Relaxed structures: Pbcn MgNb2O6(100) on Pnna SnWO4(010)

1 cell of MgNb2O6(100) on 1 of SnWO4(010), with [001] along [001]; the film is strained by −0.7% and −2.1% in the plane and +1.6% along its normal. The learned potential PET-MAD placed the film on the substrate, for up to three pairs of terminations. DFT then relaxed up to 6 Å on each side of the interface, with the rest of the substrate held and the rest of the film rigid, and the same atoms of each slab alone.

The interface (6 Mg, 12 Nb, 68 O, 8 Sn and 8 W atoms), relaxed in r2SCAN+rVV10:
102
Lattice="4.9797 0 0 0 5.5638 0 0 0 57.6" pbc="T T F"
Sn 3.763 3.904 6.803
O 4.376 2.086 7.651
O 0.465 4.723 7.699
O 2.748 3.66 8.74
O 2.319 0.748 8.784
W 3.699 1.724 9.316
W 1.234 4.558 9.359
O 4.814 0.427 9.894
O 0.26 3.183 9.925
O 2.979 2.248 10.987
O 1.988 5.019 11.05
Sn 1.387 1.391 12.217
Sn 3.593 4.173 12.217
O 2.982 0.553 13.434
O 1.998 3.335 13.434
O 0.001 2.081 14.577
O 4.978 4.863 14.577
W 3.735 0.894 15.134
W 1.245 3.675 15.134
O 2.489 2.081 15.692
O 2.491 4.863 15.692
O 4.487 0.553 16.834
O 0.492 3.335 16.834
Sn 1.103 1.391 18.051
Sn 3.877 4.173 18.051
O 4.487 2.229 19.267
O 0.492 5.011 19.267
O 2.489 0.701 20.41
O 2.491 3.483 20.41
W 3.735 1.888 20.968
W 1.245 4.67 20.968
O 0.001 0.701 21.525
O 4.978 3.483 21.525
O 2.982 2.229 22.668
O 1.998 5.011 22.668
Sn 1.387 1.391 23.885
Sn 3.593 4.173 23.885
O 2.982 0.555 25.127
O 1.976 3.325 25.088
O 4.829 4.666 26.243
O 0.174 1.843 26.321
W 3.755 0.825 26.835
W 1.227 3.639 26.785
O 2.326 4.922 27.341
O 2.648 2.158 27.359
O 0.499 3.256 28.486
O 4.335 0.352 28.56
Sn 1.239 1.438 29.438
Mg 4.324 4.2 29.83
O 2.624 3.771 30.847
O 0.029 2.46 30.975
O 0.281 5.307 31.241
O 2.74 0.83 31.414
Nb 1.884 4.719 32.18
Nb 4.33 1.326 32.251
O 0.97 0.892 33.445
O 3.484 5.11 33.417
O 3.444 2.385 33.605
O 0.961 3.661 33.557
Nb 1.837 1.968 34.812
Nb 4.341 4.081 34.82
O 0.246 2.459 35.738
O 2.734 3.611 35.74
O 2.67 0.867 35.974
O 0.177 5.2 35.972
Mg 4.341 1.197 37.108
Mg 1.849 4.872 37.109
O 1.031 0.87 38.244
O 3.522 5.201 38.246
O 3.456 2.456 38.479
O 0.966 3.615 38.481
Nb 1.851 1.982 39.402
Nb 4.339 4.088 39.404
O 0.22 2.36 40.611
O 2.709 3.71 40.613
O 2.709 0.927 40.793
O 0.219 5.143 40.796
Nb 4.34 1.307 42.002
Nb 1.848 4.763 42.005
O 0.964 0.831 42.927
O 3.453 5.24 42.928
O 3.521 2.415 43.162
O 1.028 3.652 43.162
Mg 1.848 2.091 44.298
Mg 4.336 3.98 44.297
O 0.176 2.423 45.435
O 2.667 3.647 45.436
O 2.733 0.829 45.666
O 0.244 5.243 45.665
Nb 4.347 1.298 46.593
Nb 1.843 4.767 46.583
O 0.99 0.918 47.828
O 3.454 5.126 47.789
O 1.024 3.71 47.978
O 3.521 2.265 48.059
Nb 4.362 4.073 49.131
Nb 1.892 1.856 49.303
O 2.952 3.395 50.209
O 0.553 2.755 50.279
O 4.938 5.319 50.271
O 2.435 0.651 50.491
Mg 1.591 4.533 50.841

The strained slab of Pbcn MgNb2O6(100) alone (6 Mg, 12 Nb and 36 O atoms), relaxed in r2SCAN+rVV10:
54
Lattice="4.9797 0 0 0 5.5638 0 0 0 33.6" pbc="T T F"
Mg 4.077 4.349 6.628
O 4.928 2.67 7.042
O 3.042 0.553 7.225
O 2.451 3.55 7.231
O 0.462 5.477 7.294
Nb 4.377 1.452 8.215
Nb 1.865 4.786 8.377
O 1.019 1.025 9.45
O 3.499 5.165 9.528
O 3.463 2.389 9.683
O 0.951 3.733 9.717
Nb 1.849 2.001 10.913
Nb 4.323 4.101 10.92
O 0.237 2.471 11.837
O 2.724 3.623 11.838
O 2.66 0.88 12.072
O 0.167 5.212 12.07
Mg 4.331 1.21 13.206
Mg 1.839 4.885 13.208
O 1.021 0.883 14.343
O 3.513 5.213 14.344
O 3.446 2.469 14.577
O 0.957 3.628 14.579
Nb 1.841 1.994 15.5
Nb 4.33 4.101 15.502
O 0.211 2.373 16.709
O 2.7 3.722 16.711
O 2.7 0.939 16.891
O 0.209 5.156 16.895
Nb 4.331 1.32 18.1
Nb 1.839 4.775 18.103
O 0.955 0.843 19.025
O 3.444 5.252 19.026
O 3.511 2.428 19.261
O 1.019 3.664 19.261
Mg 1.839 2.103 20.396
Mg 4.326 3.992 20.396
O 0.166 2.436 21.533
O 2.658 3.66 21.535
O 2.724 0.842 21.765
O 0.235 5.255 21.764
Nb 4.338 1.311 22.692
Nb 1.834 4.78 22.682
O 0.98 0.931 23.926
O 3.445 5.139 23.887
O 1.015 3.723 24.076
O 3.511 2.278 24.157
Nb 4.352 4.086 25.23
Nb 1.882 1.869 25.401
O 2.942 3.408 26.307
O 0.544 2.768 26.378
O 4.928 5.332 26.369
O 2.426 0.664 26.589
Mg 1.582 4.546 26.939
